Relaxed surfaces of MnTiO3 (R-3)

Miller indices refer to the conventional cell with roughly a = 5.1 Å, c = 14.3 Å. A slab's termination, or an adsorbate's site, needn't be the most stable one. Unless it was free, the lattice is the bulk crystal's, which may come from another functional.

A (0001) slab (4 Mn, 12 O and 4 Ti atoms), relaxed in r2SCAN:
20
Lattice="5.1169 0 0 -2.5584 4.4313 0 0 0 23.4733" pbc="T T F"
Mn 0 0 7.877
O 3.221 0.039 8.266
O 0.982 1.622 8.266
O 3.472 2.77 8.266
Ti 0 2.954 9.114
Ti 2.558 1.477 9.563
O -0.885 1.635 10.459
O 1.584 2.847 10.459
O -0.7 4.38 10.459
Mn 0 0 11.41
Mn 0 2.954 12.064
O 3.532 0.107 13.015
O 0.885 1.319 13.015
O 3.258 3.006 13.015
Ti 2.558 1.477 13.911
Ti 0 0 14.36
O 1.645 0.184 15.208
O 4.135 1.332 15.208
O 1.896 2.915 15.208
Mn 0 2.954 15.597

A (0001) slab with H added as an adsorbate (1 H, 4 Mn, 12 O and 4 Ti atoms, net moment 1 μB), relaxed in r2SCAN with the first 11 atoms held:
21
Lattice="5.1169 0 0 -2.5584 4.4313 0 0 0 23.4733" pbc="T T F"
Mn 0 0 6.627
O 3.221 0.039 7.016
O 0.982 1.622 7.016
O 3.472 2.77 7.016
Ti 0 2.954 7.864
Ti 2.558 1.477 8.313
O -0.885 1.635 9.209
O 1.584 2.847 9.209
O -0.7 4.38 9.209
Mn 0 0 10.16
Mn 0 2.954 10.814
O 3.291 2.926 11.739
O 0.815 1.337 11.826
O 3.533 0.029 11.86
Ti 2.432 1.458 12.705
Ti 2.541 4.204 13.053
O 1.617 0.08 13.975
O 1.908 2.754 14.122
O 4.069 1.19 14.21
Mn 0.01 2.872 14.217
H 3.473 0.992 14.94

A (0001) slab with H added as an adsorbate (1 H, 4 Mn, 12 O and 4 Ti atoms, net moment 1 μB), relaxed in r2SCAN with the first 11 atoms held:
21
Lattice="5.1169 0 0 -2.5584 4.4313 0 0 0 23.4733" pbc="T T F"
Mn 0 0 6.627
O 3.221 0.039 7.016
O 0.982 1.622 7.016
O 3.472 2.77 7.016
Ti 0 2.954 7.864
Ti 2.558 1.477 8.313
O -0.885 1.635 9.209
O 1.584 2.847 9.209
O -0.7 4.38 9.209
Mn 0 0 10.16
Mn 0 2.954 10.814
O 3.247 2.994 11.717
O 3.557 0.119 11.782
O 0.9 1.336 11.78
Ti 2.547 1.491 12.682
Ti 5.089 0.037 13.068
O 1.652 0.204 13.963
O 4.153 1.267 14.041
O 2.228 2.915 14.034
Mn -1.024 2.96 14.775
H 0.058 2.975 15.931

A (0001) slab (4 Mn, 12 O and 4 Ti atoms), relaxed in HSE06+D4 with the first 11 atoms held:
20
Lattice="5.1169 0 0 -2.5584 4.4313 0 0 0 23.4733" pbc="T T F"
Mn 0 0 6.627
O 3.221 0.039 7.016
O 0.982 1.622 7.016
O 3.472 2.77 7.016
Ti 0 2.954 7.864
Ti 2.558 1.477 8.313
O -0.885 1.635 9.209
O 1.584 2.847 9.209
O -0.7 4.38 9.209
Mn 0 0 10.16
Mn 0 2.954 10.814
O 3.533 0.121 11.781
O 0.897 1.311 11.781
O 3.245 2.999 11.781
Ti 2.558 1.477 12.667
Ti 0 0 13.1
O 1.633 0.195 13.943
O 4.131 1.316 13.943
O 1.911 2.919 13.943
Mn 0 2.954 14.323

A (0001) slab with H added as an adsorbate (1 H, 4 Mn, 12 O and 4 Ti atoms, net moment 1 μB), relaxed in HSE06+D4 with the first 11 atoms held:
21
Lattice="5.1169 0 0 -2.5584 4.4313 0 0 0 23.4733" pbc="T T F"
Mn 0 0 6.627
O 3.221 0.039 7.016
O 0.982 1.622 7.016
O 3.472 2.77 7.016
Ti 0 2.954 7.864
Ti 2.558 1.477 8.313
O -0.885 1.635 9.209
O 1.584 2.847 9.209
O -0.7 4.38 9.209
Mn 0 0 10.16
Mn 0 2.954 10.814
O 0.876 1.325 11.77
O 3.294 2.89 11.776
O 3.539 0.058 11.851
Ti 2.459 1.442 12.658
Ti 2.567 4.279 13.073
O 1.666 0.118 13.95
O 1.929 2.713 14.029
O 4.075 1.215 14.219
Mn 0.033 2.881 14.167
H 3.432 1.059 14.914
